Relaxed structures from a DFT study of the (113) twin boundary in C54 TiSi2

They can include metastable forms and reference structures, such as a clean host or a free molecule. Learned potentials proposed many of the starting structures, and made any amorphous part.

One form of the boundary (92 Si and 46 Ti atoms), relaxed in r2SCAN:
138
Lattice="9.5151 0 0 3.6002 7.5218 0 0 0 27.1398" pbc="T T T"
Si 9.31 1.197 0.537
Si 4.551 1.183 0.573
Ti 10.482 5.238 0.747
Ti 5.738 5.249 0.756
Ti 2.138 2.351 1.334
Ti 6.898 2.336 1.358
Si 3.335 6.401 1.547
Si 8.09 6.387 1.547
Si 4.501 3.491 2.131
Si 9.249 3.483 2.105
Si 5.759 7.513 2.309
Si 10.543 7.513 2.342
Si 6.956 4.584 2.904
Si 11.708 4.608 2.895
Ti 4.54 1.129 3.111
Ti 9.292 1.138 3.101
Ti 4.537 5.749 3.7
Ti 9.322 5.748 3.682
Si 2.131 2.285 3.882
Si 6.867 2.277 3.906
Si 6.918 6.836 4.387
Si 11.671 6.923 4.515
Si 4.555 3.373 4.629
Si 9.309 3.39 4.592
Si 1.016 0.449 5.217
Si 5.745 0.462 5.262
Ti 2.203 4.532 5.439
Ti 6.979 4.492 5.487
Ti 3.323 1.637 6.051
Ti 8.055 1.749 6.094
Si 9.2 5.687 6.2
Si 4.516 5.658 6.254
Si 10.412 2.652 6.651
Si 5.588 2.711 6.831
Si 6.987 6.719 6.814
Si 11.952 7.091 7.099
Si 3.474 3.744 7.585
Ti 5.829 0.271 7.83
Ti 1.283 0.384 7.784
Si 8.05 3.837 7.828
Si 10.935 5.094 7.824
Ti 5.573 4.918 8.442
Si 1.441 2.563 9.04
Si 6.347 2.464 9.069
Si 7.277 6.738 9.077
Si 3.608 6.419 9.214
Ti 3.839 1.707 9.512
Si 9.503 5.678 9.511
Ti 8.613 1.442 9.556
Ti 2.643 4.401 10.189
Ti 7.504 4.42 10.294
Si 1.596 0.418 10.416
Si 6.277 0.351 10.438
Si 9.787 3.279 11.029
Si 5.066 3.419 10.965
Si 12.034 6.828 11.254
Si 7.395 6.753 11.432
Si 2.651 2.22 11.764
Si 7.389 2.185 11.755
Ti 5.015 5.729 11.927
Ti 9.799 5.661 12.015
Ti 5.043 1.096 12.572
Ti 9.788 1.06 12.569
Si 2.694 4.529 12.755
Si 7.458 4.499 12.823
Si 6.211 7.445 13.428
Si 11.001 7.433 13.412
Si 9.745 3.4 13.548
Si 4.995 3.453 13.519
Si 3.806 6.325 14.107
Si 8.564 6.339 14.143
Ti 2.633 2.284 14.317
Ti 7.377 2.273 14.326
Ti 6.217 5.186 14.928
Ti 10.978 5.171 14.904
Si 5.025 1.135 15.117
Si 9.78 1.121 15.117
Si 3.866 4.039 15.675
Si 8.615 4.031 15.701
Si 2.572 0.009 15.912
Si 7.356 0.008 15.879
Si 1.407 2.914 16.464
Si 6.159 2.938 16.474
Ti 3.823 6.384 16.671
Ti 8.575 6.393 16.681
Ti 3.793 1.773 17.252
Ti 8.578 1.773 17.27
Si 6.248 5.245 17.476
Si 10.985 5.237 17.452
Si 6.197 0.685 17.957
Si 1.445 0.598 18.085
Si 3.806 4.132 18.162
Si 8.56 4.149 18.199
Si 7.37 7.06 18.832
Si 12.099 7.073 18.787
Ti 10.912 2.99 19.009
Ti 6.137 3.029 19.057
Ti 9.792 5.885 19.621
Ti 5.06 5.773 19.664
Si 3.915 1.835 19.77
Si 8.6 1.864 19.824
Si 2.703 4.87 20.221
Si 6.129 0.802 20.384
Si 7.527 4.811 20.401
Si 1.163 0.431 20.668
Si 9.641 3.777 21.155
Si 2.181 2.428 21.394
Si 5.066 3.684 21.398
Ti 11.833 7.138 21.354
Ti 7.286 7.251 21.399
Ti 7.543 2.604 22.012
Si 5.838 0.783 22.647
Si 11.675 4.959 22.61
Si 6.768 5.058 22.639
Si 9.507 1.103 22.784
Si 3.613 1.844 23.081
Ti 9.276 5.815 23.082
Ti 4.503 6.08 23.126
Ti 10.473 3.121 23.759
Ti 5.612 3.102 23.864
Si 11.519 7.104 23.986
Si 6.838 7.171 24.008
Si 8.05 4.103 24.535
Si 3.329 4.243 24.599
Si 1.081 0.694 24.824
Si 5.72 0.768 25.002
Si 5.726 5.337 25.325
Si 10.465 5.302 25.334
Ti 8.1 1.793 25.497
Ti 3.317 1.86 25.585
Ti 8.073 6.426 26.142
Ti 3.327 6.462 26.139
Si 10.421 2.993 26.325
Si 5.658 3.023 26.393
Si 2.115 0.089 26.982
Si 6.905 0.077 26.998
Si 3.371 4.122 27.118
Si 8.121 4.069 27.089

One form of the boundary (84 Si and 42 Ti atoms), relaxed in r2SCAN:
126
Lattice="9.5151 0 0 3.6002 7.5218 0 0 0 25.0132" pbc="T T T"
Si 4.725 1.572 0.431
Si 9.462 1.581 0.5
Si 5.996 5.594 0.639
Si 10.763 5.588 0.688
Si 2.409 2.681 1.299
Si 7.159 2.686 1.284
Ti 8.347 6.756 1.401
Ti 3.593 6.739 1.458
Ti 4.773 3.847 2.043
Ti 9.515 3.832 2.047
Si 7.168 0.366 2.228
Si 2.276 0.367 2.324
Si 7.122 5.008 2.836
Si 4.555 1.492 2.861
Si 2.425 4.939 2.906
Si 9.604 1.452 2.999
Si 4.862 5.971 3.516
Si 9.597 6.031 3.474
Ti 2.406 2.573 3.918
Ti 7.31 2.657 3.858
Ti 11.961 7.138 4.413
Ti 7.215 7.192 4.394
Si 5.969 0.739 4.558
Si 4.891 3.541 4.62
Si 9.584 3.864 4.642
Si 7.198 4.822 5.323
Si 11.679 4.71 5.438
Si 9.658 1.593 5.481
Si 4.767 5.747 5.912
Ti 9.563 6.226 6.036
Si 2.341 0.985 6.356
Si 7.434 0.976 6.512
Si 4.77 0.911 6.661
Ti 3.653 3.329 6.941
Ti 8.381 3.379 6.96
Ti 7.071 6.327 7.475
Ti 12.085 6.276 7.483
Si 10.727 2.586 7.671
Si 6.017 2.704 7.662
Si 9.659 5.16 8.319
Si 4.86 5.184 8.363
Si 8.474 1.119 8.619
Si 3.513 1.179 8.685
Ti 5.955 0.095 9.088
Si 2.438 4.121 9.097
Si 7.205 4.158 9.106
Ti 1.226 0.079 9.242
Ti 4.802 2.994 9.892
Ti 9.562 2.998 9.875
Si 7.224 6.421 10.062
Si 11.965 6.421 10.066
Si 7.168 1.817 10.62
Si 2.376 1.835 10.729
Si 9.538 5.365 10.792
Si 4.77 5.338 10.859
Si 4.776 0.72 11.351
Si 9.506 0.707 11.407
Ti 2.411 4.195 11.644
Ti 7.176 4.183 11.63
Ti 6.012 7.092 12.211
Ti 10.765 7.085 12.232
Si 4.821 3.031 12.42
Si 9.582 3.037 12.423
Si 8.39 5.95 12.938
Si 3.653 5.941 13.006
Si 7.119 1.928 13.146
Si 2.352 1.934 13.195
Si 5.957 4.835 13.791
Si 10.706 4.841 13.806
Ti 4.768 0.765 13.908
Ti 9.522 0.783 13.965
Ti 8.343 3.675 14.549
Ti 3.601 3.69 14.554
Si 5.947 7.156 14.734
Si 10.839 7.155 14.831
Si 5.993 2.514 15.342
Si 10.691 2.583 15.413
Si 8.56 6.029 15.367
Si 3.511 6.07 15.506
Si 3.518 1.491 15.98
Si 8.254 1.551 16.022
Ti 5.806 4.865 16.364
Ti 10.709 4.949 16.425
Ti 5.901 0.33 16.9
Ti 1.154 0.383 16.92
Si 3.531 3.658 17.149
Si 8.224 3.981 17.127
Si 7.147 6.783 17.065
Si 5.917 2.7 17.83
Si 1.437 2.812 17.944
Si 3.457 5.929 17.987
Si 8.348 1.775 18.418
Ti 3.552 1.296 18.543
Si 10.775 6.536 18.863
Si 5.682 6.545 19.019
Si 8.345 6.611 19.168
Ti 9.462 4.193 19.448
Ti 4.734 4.142 19.466
Ti 1.03 1.246 19.99
Ti 6.044 1.195 19.981
Si 7.098 4.817 20.169
Si 2.389 4.935 20.177
Si 3.456 2.362 20.826
Si 8.255 2.337 20.87
Si 4.642 6.403 21.126
Si 9.603 6.343 21.191
Si 5.91 3.363 21.612
Si 10.677 3.401 21.604
Ti 7.16 7.427 21.594
Ti 11.889 7.443 21.749
Ti 3.553 4.524 22.382
Ti 8.313 4.528 22.399
Si 1.15 1.101 22.573
Si 5.891 1.101 22.569
Si 5.948 5.705 23.126
Si 10.739 5.687 23.236
Si 3.577 2.157 23.299
Si 8.346 2.183 23.366
Si 3.61 6.814 23.914
Si 8.339 6.802 23.858
Ti 5.94 3.339 24.137
Ti 10.704 3.327 24.151
Ti 2.351 0.437 24.739
Ti 7.104 0.429 24.718
Si 3.533 4.484 24.929
Si 8.294 4.491 24.926

One form of the boundary (84 Si and 42 Ti atoms), relaxed in r2SCAN:
126
Lattice="9.5151 0 0 3.6002 7.5218 0 0 0 25.0136" pbc="T T T"
Si 4.704 1.582 0.542
Si 9.483 1.573 0.474
Si 6.006 5.589 0.731
Si 10.754 5.595 0.682
Si 2.401 2.688 1.327
Si 7.167 2.683 1.342
Ti 3.59 6.758 1.444
Ti 8.351 6.74 1.501
Ti 4.757 3.833 2.09
Ti 9.53 3.849 2.086
Si 2.411 0.367 2.271
Si 7.034 0.368 2.367
Si 9.313 1.494 2.903
Si 7.182 4.94 2.949
Si 11.88 5.009 2.878
Si 4.846 1.453 3.042
Si 4.84 6.032 3.517
Si 9.619 5.972 3.559
Ti 2.552 2.659 3.9
Ti 7.164 2.574 3.961
Ti 11.973 7.193 4.436
Ti 7.203 7.14 4.456
Si 1.211 0.74 4.601
Si 9.649 3.542 4.663
Si 4.827 3.865 4.684
Si 2.441 4.822 5.366
Si 4.901 1.594 5.523
Si 6.921 4.711 5.48
Si 9.525 5.747 5.955
Ti 4.806 6.226 6.079
Si 7.098 0.985 6.399
Si 2.676 0.976 6.556
Si 9.528 0.911 6.704
Ti 8.41 3.329 6.984
Ti 3.624 3.38 7.002
Ti 7.328 6.275 7.526
Ti 11.829 6.327 7.518
Si 5.969 2.585 7.714
Si 10.775 2.708 7.702
Si 4.902 5.159 8.362
Si 9.618 5.184 8.406
Si 3.716 1.118 8.662
Si 8.27 1.178 8.728
Ti 1.198 0.095 9.131
Si 7.196 4.12 9.14
Si 2.448 4.157 9.149
Ti 5.984 0.078 9.285
Ti 4.805 2.997 9.918
Ti 9.56 2.993 9.935
Si 7.208 6.42 10.11
Si 11.982 6.42 10.105
Si 2.41 1.816 10.662
Si 7.134 1.834 10.772
Si 4.781 5.364 10.835
Si 9.527 5.337 10.902
Si 9.534 0.719 11.394
Si 4.748 0.706 11.45
Ti 2.418 4.182 11.673
Ti 7.169 4.194 11.687
Ti 6.007 7.084 12.275
Ti 10.77 7.091 12.254
Si 4.825 3.036 12.466
Si 9.578 3.03 12.462
Si 3.633 5.949 12.981
Si 8.411 5.94 13.049
Si 2.362 1.927 13.189
Si 7.11 1.932 13.237
Si 5.949 4.839 13.849
Si 10.714 4.834 13.834
Ti 4.764 0.782 14.008
Ti 9.526 0.764 13.951
Ti 3.585 3.673 14.592
Ti 8.358 3.689 14.597
Si 10.705 7.154 14.777
Si 6.081 7.154 14.874
Si 1.235 2.512 15.385
Si 3.802 6.028 15.41
Si 5.933 2.582 15.456
Si 8.269 6.068 15.549
Si 8.275 1.489 16.023
Si 3.496 1.55 16.066
Ti 10.563 4.863 16.407
Ti 5.951 4.948 16.468
Ti 1.143 0.329 16.943
Ti 5.912 0.382 16.963
Si 11.904 6.781 17.108
Si 8.288 3.656 17.191
Si 3.466 3.98 17.17
Si 10.674 2.699 17.873
Si 6.194 2.811 17.987
Si 8.215 5.928 18.03
Si 3.591 1.774 18.462
Ti 8.31 1.296 18.586
Si 6.017 6.536 18.906
Si 10.439 6.545 19.062
Si 3.587 6.61 19.211
Ti 9.492 4.142 19.509
Ti 4.705 4.193 19.49
Ti 1.286 1.195 20.025
Ti 5.787 1.247 20.033
Si 2.341 4.814 20.209
Si 7.146 4.936 20.22
Si 3.498 2.338 20.913
Si 8.214 2.362 20.869
Si 4.845 6.344 21.235
Si 9.399 6.404 21.169
Si 5.92 3.402 21.647
Ti 11.918 7.427 21.637
Si 10.667 3.364 21.656
Ti 7.131 7.444 21.791
Ti 3.555 4.529 22.442
Ti 8.31 4.525 22.425
Si 1.134 1.102 22.612
Si 5.908 1.102 22.616
Si 10.705 5.706 23.169
Si 8.335 2.158 23.342
Si 5.981 5.688 23.279
Si 3.588 2.185 23.409
Si 3.581 6.803 23.901
Si 8.367 6.816 23.957
Ti 5.947 3.328 24.194
Ti 10.697 3.34 24.18
Ti 2.346 0.431 24.761
Ti 7.108 0.438 24.782
Si 3.537 4.492 24.969
Si 8.291 4.486 24.972

One form of the boundary (48 Si and 24 Ti atoms), relaxed in r2SCAN:
72
Lattice="4.7576 0 0 -1.1574 7.5218 0 0 0 28.5201" pbc="T T T"
Si -0.051 1.2 0.285
Si 1.224 5.216 0.483
Si 2.402 2.315 1.038
Ti 3.577 6.369 1.249
Ti 0.002 3.454 1.855
Si 2.328 0.007 2.04
Si 2.359 4.619 2.664
Si 0.027 1.088 2.803
Si 0.048 5.723 3.379
Ti 2.358 2.272 3.573
Ti 2.402 6.824 4.183
Si -0.015 3.462 4.427
Si 1.204 0.465 4.969
Si 2.506 4.416 5.328
Si 3.717 1.536 5.477
Ti 0.003 5.658 5.916
Ti 1.203 2.605 6.617
Si 2.413 6.612 6.616
Si 3.511 1.492 7.738
Si 1.269 4.808 7.915
Si 1.188 0.403 8.105
Ti 3.622 3.911 8.442
Ti 2.511 6.762 9.077
Si 1.251 2.655 9.251
Si 0.076 5.628 9.882
Si 3.563 1.599 10.134
Si 2.429 4.45 10.627
Ti 1.216 0.471 10.789
Ti 0.068 3.362 11.425
Si 2.471 6.805 11.614
Si 2.427 2.204 12.246
Si 0.026 5.71 12.39
Si 0.003 1.095 12.963
Ti 2.421 4.57 13.17
Ti 1.249 7.469 13.753
Si 0.061 3.408 13.971
Si 3.651 6.322 14.545
Si 2.376 2.306 14.743
Si 1.198 5.207 15.298
Ti 0.024 1.152 15.509
Ti 3.598 4.068 16.115
Si 1.272 7.515 16.3
Si 1.241 2.903 16.924
Si 3.573 6.434 17.063
Si 3.552 1.798 17.639
Ti 1.242 5.25 17.833
Ti 1.198 0.698 18.444
Si 3.615 4.06 18.687
Si 2.396 7.057 19.229
Si 1.094 3.106 19.588
Si -0.117 5.986 19.737
Ti 3.598 1.864 20.176
Si 1.187 0.91 20.876
Ti 2.397 4.916 20.877
Si 0.089 6.03 21.998
Si 2.332 2.714 22.175
Si 2.412 7.119 22.365
Ti -0.021 3.611 22.703
Ti 1.089 0.76 23.337
Si 2.35 4.867 23.511
Si 3.524 1.893 24.142
Si 0.037 5.922 24.394
Si 1.171 3.072 24.887
Ti 2.384 7.051 25.049
Ti 3.532 4.16 25.685
Si 1.13 0.717 25.874
Si 1.173 5.318 26.506
Si 3.574 1.811 26.65
Si 3.598 6.427 27.223
Ti 1.179 2.952 27.43
Ti 2.351 0.053 28.013
Si 3.539 4.114 28.231

One form of the boundary (44 Si and 22 Ti atoms), relaxed in r2SCAN:
66
Lattice="4.7576 0 0 -1.1574 7.5218 0 0 0 25.6452" pbc="T T T"
Si 2.423 2.884 0.049
Ti 3.61 6.936 0.267
Ti 0.009 4.038 0.858
Si 2.352 0.565 1.086
Si 2.37 5.216 1.679
Si -0.023 1.661 1.779
Si 0.063 6.257 2.412
Ti 2.386 2.847 2.576
Ti 2.419 7.412 3.328
Si 0.037 4.003 3.409
Si 1.199 0.955 3.767
Si 2.45 5.006 4.198
Si 3.623 2.242 4.595
Ti 0.066 6.116 5.033
Ti 1.249 3.122 5.669
Si 0.104 0.739 5.972
Si 2.413 0.69 5.952
Si 3.647 3.843 6.304
Ti 2.497 6.121 6.644
Si 0.342 5.071 7.536
Si 3.61 0.824 8.051
Si 2.339 3.784 8.213
Ti 0.084 7.388 8.364
Ti 0.041 2.821 8.941
Si 2.497 6.134 9.229
Si 2.29 1.651 9.843
Si 0.001 5.139 9.976
Si -0.016 0.503 10.548
Ti 2.423 3.985 10.754
Ti 1.24 6.897 11.34
Si 0.054 2.82 11.522
Si 3.642 5.749 12.136
Si 2.351 1.731 12.327
Si 1.177 4.638 12.872
Ti -0.01 0.586 13.089
Ti 3.591 3.484 13.68
Si 1.248 6.957 13.909
Si 1.23 2.306 14.502
Si 3.623 5.861 14.601
Si 3.537 1.265 15.235
Ti 1.214 4.675 15.399
Ti 1.181 0.11 16.151
Si 3.563 3.519 16.232
Si 2.401 6.567 16.59
Si 1.15 2.516 17.021
Si -0.023 5.28 17.418
Ti 3.534 1.406 17.856
Ti 2.351 4.4 18.492
Si 1.188 6.831 18.775
Si 3.496 6.783 18.795
Si -0.047 3.679 19.126
Ti 1.103 1.4 19.466
Si 3.258 2.451 20.358
Si -0.01 6.698 20.873
Si 1.261 3.738 21.035
Ti 3.516 0.134 21.187
Ti 3.559 4.701 21.764
Si 1.103 1.388 22.052
Si 1.311 5.871 22.665
Si 3.599 2.382 22.799
Si 3.617 7.019 23.371
Ti 1.177 3.537 23.576
Ti 2.36 0.625 24.162
Si 3.546 4.702 24.344
Si -0.041 1.772 24.958
Si 1.249 5.791 25.15

One form of the boundary (40 Si and 20 Ti atoms), relaxed in r2SCAN:
60
Lattice="4.7576 0 0 -1.1574 7.5218 0 0 0 23.8965" pbc="T T T"
Ti 0.746 2.621 0.242
Si 1.951 6.644 0.479
Si 3.12 3.765 1.03
Si 0.738 0.256 1.143
Si 0.769 4.809 1.773
Ti 3.241 1.409 2.071
Ti 3.153 6.064 2.682
Si 0.83 2.585 2.798
Si 0.788 6.953 3.044
Si 2.919 3.696 3.517
Si 0.312 0.67 4.244
Ti 0.66 4.783 4.367
Ti 2.773 0.249 5.247
Si 4.165 2.701 5.249
Si -0.824 6.288 5.849
Si 1.944 3.065 5.964
Si 1.738 5.439 6.685
Ti 0.517 1.157 6.929
Ti -0.62 4.15 7.441
Si 2.898 0.162 7.748
Si 1.742 3.018 8.364
Si -0.726 6.532 8.435
Si 4.016 1.97 9.013
Ti 1.644 5.426 9.262
Ti 1.657 0.793 9.873
Si 4.061 4.272 10.026
Si 2.896 7.16 10.608
Si 1.612 3.154 10.837
Si 0.447 6.06 11.442
Ti 4.01 1.998 11.583
Ti 2.855 4.9 12.19
Si 1.649 0.878 12.427
Si 0.48 3.757 12.979
Si 2.862 7.265 13.091
Si 2.832 2.713 13.721
Ti 0.359 6.112 14.019
Ti 0.448 1.457 14.631
Si 2.771 4.937 14.746
Si 2.812 0.569 14.992
Si 0.682 3.826 15.465
Si 3.289 6.851 16.192
Ti 2.94 2.739 16.316
Si -0.565 4.821 17.197
Ti 0.827 7.273 17.195
Si 4.425 1.234 17.797
Si 1.656 4.457 17.912
Si 1.862 2.083 18.633
Ti 3.084 6.365 18.877
Ti 4.22 3.372 19.389
Si 0.703 7.359 19.696
Si 1.858 4.504 20.313
Si 4.326 0.99 20.383
Si -0.416 5.552 20.962
Ti 1.956 2.096 21.21
Ti 1.944 6.729 21.821
Si -0.461 3.25 21.975
Si 0.704 0.362 22.556
Si 1.988 4.368 22.785
Si 3.154 1.462 23.39
Ti -0.409 5.524 23.531

One form of the boundary (100 Si and 50 Ti atoms), relaxed in r2SCAN:
150
Lattice="9.5151 0 0 3.6002 7.5218 0 0 0 29.7917" pbc="T T T"
Si 4.795 4.086 0.079
Si 9.529 4.099 0.073
Si 1.192 1.178 0.638
Si 5.96 1.183 0.645
Ti 11.898 5.239 0.825
Ti 7.142 5.239 0.853
Ti 3.554 2.333 1.448
Ti 8.307 2.34 1.428
Si 4.739 6.382 1.648
Si 9.492 6.398 1.644
Si 5.916 3.489 2.243
Si 10.681 3.477 2.197
Si 7.192 7.495 2.397
Si 11.955 7.495 2.365
Si 3.603 4.584 2.988
Si 8.363 4.584 2.998
Ti 1.188 1.131 3.194
Ti 5.943 1.132 3.19
Ti 10.725 5.753 3.745
Ti 5.968 5.752 3.794
Si 3.559 2.275 4.016
Si 8.278 2.256 3.966
Si 3.554 6.877 4.56
Si 8.322 6.912 4.593
Si 10.596 3.43 4.674
Si 5.938 3.404 4.774
Si 2.443 0.402 5.343
Si 7.168 0.376 5.3
Ti 3.602 4.538 5.532
Ti 8.344 4.559 5.559
Ti 9.556 1.556 6.061
Ti 4.776 1.656 6.258
Si 10.609 5.63 6.256
Si 5.881 5.672 6.343
Si 2.306 2.655 6.547
Si 7.309 2.546 6.615
Si 3.694 6.746 7.083
Si 8.328 6.784 7.088
Ti 7.256 0.286 7.884
Ti 2.183 0.546 7.965
Si 7.267 4.632 7.964
Si 2.475 4.933 8.053
Si 3.694 2.592 8.556
Ti 4.868 4.871 8.64
Ti 9.599 5.127 8.627
Si 6.237 2.535 8.729
Si 10.775 2.919 9.175
Ti 4.856 0.397 9.385
Si 9.432 0.8 9.608
Si 8.489 3.356 9.998
Si 6.259 6.52 10.032
Si 10.798 6.623 10.2
Si 4.787 2.685 10.64
Si 3.617 5.471 10.86
Si 8.395 5.699 10.871
Ti 2.471 1.491 10.99
Ti 7.164 1.529 11.02
Ti 10.728 4.431 11.58
Ti 6.095 4.495 11.653
Si 9.63 0.334 11.918
Si 4.846 0.394 11.935
Si 3.492 3.349 12.489
Si 8.453 3.304 12.472
Si 5.975 6.846 12.576
Si 10.759 6.793 12.646
Si 1.175 2.22 13.131
Si 5.984 2.22 13.219
Ti 3.634 5.697 13.397
Ti 8.387 5.688 13.425
Ti 3.599 1.078 14.007
Ti 8.365 1.079 13.992
Si 6.027 4.536 14.187
Si 10.785 4.524 14.171
Si 4.859 7.442 14.778
Si 9.6 7.444 14.804
Si 3.587 3.423 14.969
Si 8.32 3.435 14.975
Si 7.155 6.339 15.541
Si 11.923 6.343 15.533
Ti 1.217 2.283 15.721
Ti 5.974 2.282 15.749
Ti 4.808 5.182 16.324
Ti 9.562 5.188 16.343
Si 3.624 1.123 16.54
Si 8.376 1.139 16.544
Si 2.434 4.045 17.092
Si 7.199 4.033 17.139
Si 1.161 0.027 17.261
Si 5.924 0.027 17.293
Si 4.752 2.938 17.893
Si 9.512 2.938 17.884
Ti 7.173 6.389 18.086
Ti 11.928 6.391 18.09
Ti 2.39 1.769 18.641
Ti 7.147 1.77 18.69
Si 9.556 5.247 18.912
Si 4.837 5.266 18.862
Si 4.793 0.61 19.489
Si 9.561 0.645 19.456
Si 2.519 4.092 19.57
Si 7.177 4.118 19.67
Si 5.947 7.146 20.196
Si 10.672 7.12 20.239
Ti 9.514 2.984 20.428
Ti 4.771 2.963 20.455
Ti 3.559 5.966 20.957
Si 2.506 1.892 21.152
Si 7.235 1.85 21.239
Ti 8.339 5.866 21.154
Si 10.81 4.867 21.443
Si 5.806 4.976 21.511
Si 4.787 0.738 21.984
Si 9.422 0.776 21.979
Ti 5.86 7.236 22.78
Si 10.64 2.589 22.949
Si 5.848 2.89 22.859
Ti 10.932 6.976 22.861
Ti 3.516 2.394 23.523
Ti 8.247 2.65 23.536
Si 9.421 4.93 23.452
Si 6.878 4.986 23.625
Si 2.34 4.603 24.071
Ti 8.259 7.125 24.28
Si 3.684 6.722 24.504
Si 6.857 1.002 24.928
Si 4.626 4.166 24.894
Si 2.317 0.899 25.096
Si 8.328 4.837 25.536
Si 4.721 1.823 25.767
Si 9.498 2.05 25.756
Ti 5.951 5.993 25.916
Ti 10.644 6.031 25.886
Ti 7.02 3.027 26.549
Ti 2.388 3.091 26.475
Si 8.27 7.128 26.83
Si 3.486 7.188 26.814
Si 4.662 4.217 27.368
Si 9.623 4.173 27.385
Si 2.357 0.729 27.542
Si 7.14 0.675 27.472
Si 11.94 5.302 28.027
Si 7.132 5.302 28.115
Ti 4.728 1.833 28.32
Ti 9.482 1.825 28.293
Ti 4.75 6.443 28.888
Ti 9.517 6.444 28.903
Si 2.331 2.997 29.067
Si 7.089 2.985 29.082
Si 3.515 0.078 29.7
Si 8.256 0.08 29.673

One form of the boundary (84 Si and 42 Ti atoms), relaxed in r2SCAN:
126
Lattice="9.5151 0 0 -1.1574 7.5218 0 0 0 24.9892" pbc="T T T"
Si -0.042 1.557 0.189
Si 4.7 1.583 0.237
Si 1.236 5.582 0.412
Si 5.994 5.589 0.389
Si 2.396 2.668 1.035
Si 7.158 2.681 1.024
Ti 3.59 6.747 1.183
Ti 8.343 6.732 1.159
Ti -0.003 3.832 1.765
Ti 4.755 3.83 1.784
Si 2.403 0.335 1.966
Si 7.051 0.381 2.047
Si -0.186 1.501 2.635
Si 2.396 4.966 2.607
Si 7.123 4.956 2.593
Si 4.845 1.445 2.74
Si 4.869 6.037 3.214
Si 0.051 5.933 3.253
Ti 2.541 2.631 3.613
Ti 7.167 2.571 3.652
Ti 2.442 7.121 4.147
Ti 7.198 7.156 4.138
Si 1.22 0.666 4.268
Si 4.898 3.737 4.313
Si 0.04 3.7 4.378
Si 7.23 4.778 5.075
Si 4.91 1.546 5.238
Si 2.104 4.701 5.152
Si 4.775 5.811 5.63
Ti 0.03 6.219 5.791
Si 7.125 1.001 6.082
Si 2.66 0.982 6.232
Si 0.035 0.928 6.382
Ti 3.655 3.402 6.649
Ti 8.401 3.315 6.711
Ti 2.566 6.292 7.198
Ti 7.075 6.326 7.202
Si 5.961 2.544 7.424
Si 1.28 2.752 7.359
Si 0.134 5.148 8.055
Si 4.866 5.219 8.094
Si 3.727 1.13 8.336
Si 8.276 1.174 8.416
Ti 1.2 0.104 8.807
Si 7.163 4.144 8.801
Si 2.483 4.148 8.851
Ti 5.993 0.085 8.981
Ti 0.053 3.006 9.601
Ti 4.809 3 9.614
Si 2.45 6.438 9.788
Si 7.242 6.415 9.792
Si 2.411 1.821 10.346
Si 7.144 1.845 10.45
Si 0.028 5.363 10.527
Si 4.772 5.355 10.585
Si 0.023 0.726 11.081
Si 4.755 0.715 11.133
Ti 2.424 4.189 11.365
Ti 7.177 4.204 11.363
Ti 6.019 7.101 11.94
Ti 1.257 7.091 11.954
Si 0.082 3.04 12.138
Si 4.828 3.042 12.15
Si 3.658 5.939 12.731
Si 8.4 5.965 12.684
Si 2.364 1.933 12.883
Si 7.122 1.94 12.907
Si 1.2 4.84 13.518
Si 5.962 4.854 13.53
Ti 0.015 0.79 13.654
Ti 4.768 0.775 13.677
Ti 3.603 3.691 14.279
Ti 8.36 3.69 14.259
Si 1.307 7.141 14.542
Si 5.954 7.187 14.461
Si 1.234 2.566 15.087
Si 5.962 2.556 15.102
Si 8.544 6.021 15.129
Si 3.513 6.077 15.235
Si 3.489 1.485 15.708
Si 8.307 1.589 15.748
Ti 5.817 4.891 16.108
Ti 1.191 4.951 16.147
Ti 1.16 0.365 16.632
Ti 5.916 0.401 16.642
Si 3.46 3.785 16.808
Si 7.138 6.856 16.763
Si 8.318 3.822 16.873
Si 1.128 2.743 17.57
Si 6.254 2.821 17.647
Si 3.447 5.976 17.733
Si 3.582 1.71 18.125
Ti 8.328 1.303 18.286
Si 1.232 6.521 18.577
Si 5.698 6.54 18.726
Si 8.323 6.594 18.877
Ti 4.703 4.12 19.143
Ti -0.043 4.207 19.206
Ti 1.283 1.195 19.696
Ti 5.792 1.23 19.693
Si 7.078 4.77 19.854
Si 2.397 4.977 19.918
Si 8.223 2.373 20.549
Si 3.492 2.303 20.589
Si 4.631 6.392 20.831
Si 0.082 6.348 20.911
Si 1.194 3.378 21.296
Si 5.875 3.374 21.345
Ti 7.157 7.418 21.302
Ti 2.365 7.437 21.476
Ti 3.549 4.522 22.109
Ti 8.305 4.516 22.095
Si 1.116 1.107 22.287
Si 5.908 1.084 22.283
Si 5.947 5.701 22.84
Si 1.213 5.677 22.944
Si 8.329 2.158 23.021
Si 3.586 2.167 23.079
Si 3.603 6.807 23.627
Si 8.335 6.796 23.576
Ti 1.181 3.318 23.858
Ti 5.933 3.332 23.86
Ti 2.338 0.421 24.435
Ti 7.101 0.431 24.449
Si 3.53 4.48 24.644
Si 8.275 4.482 24.633
